Relaxed structures: P-3m1 CaZn2As2(0001) on F-43m GaAs(111)B

4 cells of CaZn2As2(0001) on 4 of GaAs(111)B, with [2-1-10] along [10-1]; the film is strained by −3.4% and −3.4% in the plane and +2.1% along its normal. The learned potential PET-MAD placed the film on the substrate, for up to three pairs of terminations. DFT then relaxed up to 6 Å on each side of the interface, with the rest of the substrate held and the rest of the film rigid, and the same atoms of each slab alone.

The strained slab of P-3m1 CaZn2As2(0001) alone (32 As, 16 Ca and 32 Zn atoms), relaxed in r2SCAN+rVV10:
80
Lattice="7.9899 0 0 -3.9949 6.9194 0 0 0 40.32" pbc="T T F"
Zn 1.981 3.451 7.102
Zn 5.977 3.452 7.102
Zn -0.015 6.91 7.102
Zn 3.98 6.911 7.102
As -0.016 2.297 7.54
As 3.98 2.298 7.536
As -2.014 5.757 7.536
As 1.983 5.757 7.537
Ca 1.98 1.144 9.511
Ca 5.976 1.143 9.511
Ca -0.017 4.603 9.51
Ca 3.978 4.604 9.511
As 1.983 3.45 11.345
As 5.978 3.449 11.345
As -0.015 6.909 11.345
As 3.981 6.909 11.345
Zn -0.013 2.296 12.162
Zn 3.982 2.296 12.162
Zn -2.01 5.756 12.162
Zn 1.985 5.756 12.162
Zn 1.984 3.45 13.944
Zn 5.979 3.45 13.944
Zn -0.013 6.91 13.944
Zn 3.982 6.91 13.944
As -0.013 2.297 14.767
As 3.982 2.297 14.767
As -2.01 5.756 14.767
As 1.985 5.756 14.767
Ca 1.984 1.143 16.607
Ca 5.979 1.143 16.607
Ca -0.013 4.603 16.607
Ca 3.982 4.603 16.607
As 1.985 3.449 18.448
As 5.98 3.449 18.448
As -0.013 6.909 18.448
As 3.982 6.909 18.448
Zn -0.013 2.296 19.27
Zn 3.982 2.296 19.27
Zn -2.01 5.756 19.27
Zn 1.985 5.756 19.27
Zn 1.984 3.45 21.052
Zn 5.979 3.45 21.052
Zn -0.013 6.91 21.052
Zn 3.982 6.91 21.052
As -0.013 2.297 21.874
As 3.982 2.297 21.874
As -2.01 5.756 21.874
As 1.985 5.756 21.874
Ca 1.984 1.143 23.715
Ca 5.979 1.143 23.715
Ca -0.013 4.603 23.715
Ca 3.982 4.603 23.715
As 1.985 3.449 25.555
As 5.98 3.449 25.555
As -0.013 6.909 25.555
As 3.982 6.909 25.555
Zn -0.013 2.296 26.377
Zn 3.982 2.296 26.377
Zn -2.01 5.756 26.377
Zn 1.985 5.756 26.377
Zn 1.984 3.45 28.16
Zn 5.979 3.45 28.16
Zn -0.013 6.91 28.16
Zn 3.982 6.91 28.16
As -0.013 2.297 28.973
As 3.982 2.297 28.973
As -2.011 5.756 28.973
As 1.984 5.756 28.973
Ca 1.983 1.145 30.808
Ca 5.978 1.145 30.808
Ca -0.015 4.605 30.808
Ca 3.98 4.605 30.808
As 1.983 3.451 32.781
As 5.977 3.451 32.781
As -0.015 6.911 32.781
As 3.98 6.911 32.781
Zn -0.014 2.296 33.218
Zn 3.981 2.296 33.218
Zn -2.011 5.756 33.218
Zn 1.984 5.756 33.218

The interface (60 As, 16 Ca, 28 Ga and 32 Zn atoms), relaxed in r2SCAN+rVV10:
136
Lattice="7.9899 0 0 -3.9949 6.9194 0 0 0 64.8" pbc="T T F"
As -2.003 5.761 6.824
Ga -2.003 3.704 8.382
Ga -3.782 6.794 8.39
Ga -0.223 6.79 8.392
As 5.984 1.148 8.911
Ga 1.994 3.463 9.265
As 1.994 1.129 9.53
As -0.03 4.619 9.53
As 4.017 4.624 9.534
Ga 5.992 1.155 11.628
Ga 1.997 1.166 11.951
Ga 0.011 4.606 11.951
Ga 3.985 4.607 11.955
As 0 2.307 12.686
As 3.995 2.307 12.686
As -1.998 5.766 12.686
As 1.998 5.766 12.686
Ga 0 2.307 15.132
Ga 3.995 2.307 15.132
Ga -1.998 5.766 15.132
Ga 1.998 5.766 15.132
As 0 0 15.948
As 3.995 0 15.948
As -1.997 3.46 15.948
As 1.997 3.46 15.948
Ga 0 0 18.394
Ga 3.995 0 18.394
Ga -1.997 3.46 18.394
Ga 1.997 3.46 18.394
As 1.998 1.153 19.21
As 5.992 1.153 19.21
As 0 4.613 19.21
As 3.995 4.613 19.21
Ga 1.998 1.153 21.656
Ga 5.992 1.153 21.656
Ga 0 4.613 21.656
Ga 3.995 4.613 21.656
As 0 2.307 22.471
As 3.995 2.307 22.471
As -1.998 5.766 22.471
As 1.998 5.766 22.471
Ga -0.008 2.296 24.922
Ga 3.99 2.311 24.923
Ga -2.011 5.775 24.923
Ga 2.003 5.78 24.922
As 7.987 0.003 25.732
As -1.993 3.468 25.747
As 1.98 3.471 25.738
As -0.004 6.913 25.746
Ga 2.281 3.298 28.149
Ga -0.001 0.002 28.167
Ga 3.991 0.297 28.17
Ga 5.731 3.316 28.17
As 1.942 1.135 29.145
As 6.045 1.124 29.149
As 3.983 4.673 29.145
Zn 1.993 1.198 31.621
Zn 5.945 1.186 31.627
Zn 3.958 4.602 31.622
Zn -0.029 4.635 31.89
As -0.005 2.306 32.419
As -2.019 5.784 32.408
As 2.001 5.779 32.42
As 3.993 2.313 32.466
Ca 7.981 0.011 34.245
Ca 3.989 0.022 34.267
Ca 2.002 3.463 34.265
Ca 5.975 3.463 34.267
As 1.986 1.163 36.176
As 5.985 1.163 36.176
As -0.009 4.624 36.176
As 3.986 4.627 36.176
Zn 0.003 2.311 36.978
Zn 3.998 2.311 36.978
Zn -1.995 5.771 36.978
Zn 2 5.771 36.978
Zn 2 1.157 38.76
Zn 5.995 1.157 38.76
Zn 0.003 4.617 38.76
Zn 3.997 4.617 38.76
As 0.003 2.311 39.583
As 3.997 2.311 39.583
As -1.995 5.771 39.583
As 2 5.771 39.583
Ca 0.002 0.004 41.424
Ca 3.997 0.004 41.424
Ca -1.995 3.464 41.424
Ca 2 3.464 41.424
As 2 1.157 43.264
As 5.995 1.157 43.264
As 0.003 4.617 43.264
As 3.998 4.617 43.264
Zn 0.003 2.311 44.086
Zn 3.998 2.311 44.086
Zn -1.995 5.771 44.086
Zn 2 5.771 44.086
Zn 2 1.157 45.868
Zn 5.995 1.157 45.868
Zn 0.003 4.617 45.868
Zn 3.997 4.617 45.868
As 0.003 2.311 46.691
As 3.997 2.311 46.691
As -1.995 5.771 46.691
As 2 5.771 46.691
Ca 0.002 0.004 48.531
Ca 3.997 0.004 48.531
Ca -1.995 3.464 48.531
Ca 2 3.464 48.531
As 2 1.157 50.372
As 5.995 1.157 50.372
As 0.003 4.617 50.372
As 3.998 4.617 50.372
Zn 0.003 2.311 51.194
Zn 3.998 2.311 51.194
Zn -1.995 5.771 51.194
Zn 2 5.771 51.194
Zn 2 1.157 52.976
Zn 5.995 1.157 52.976
Zn 0.003 4.617 52.976
Zn 3.997 4.617 52.976
As 0.002 2.31 53.789
As 3.997 2.31 53.789
As -1.995 5.77 53.789
As 2 5.77 53.789
Ca 0 0.003 55.624
Ca 3.995 0.003 55.624
Ca -1.997 3.463 55.624
Ca 1.998 3.463 55.624
As 1.998 1.156 57.598
As 5.993 1.156 57.598
As 0.001 4.616 57.598
As 3.995 4.616 57.598
Zn 0.002 2.31 58.035
Zn 3.997 2.31 58.035
Zn -1.995 5.77 58.035
Zn 2 5.77 58.035
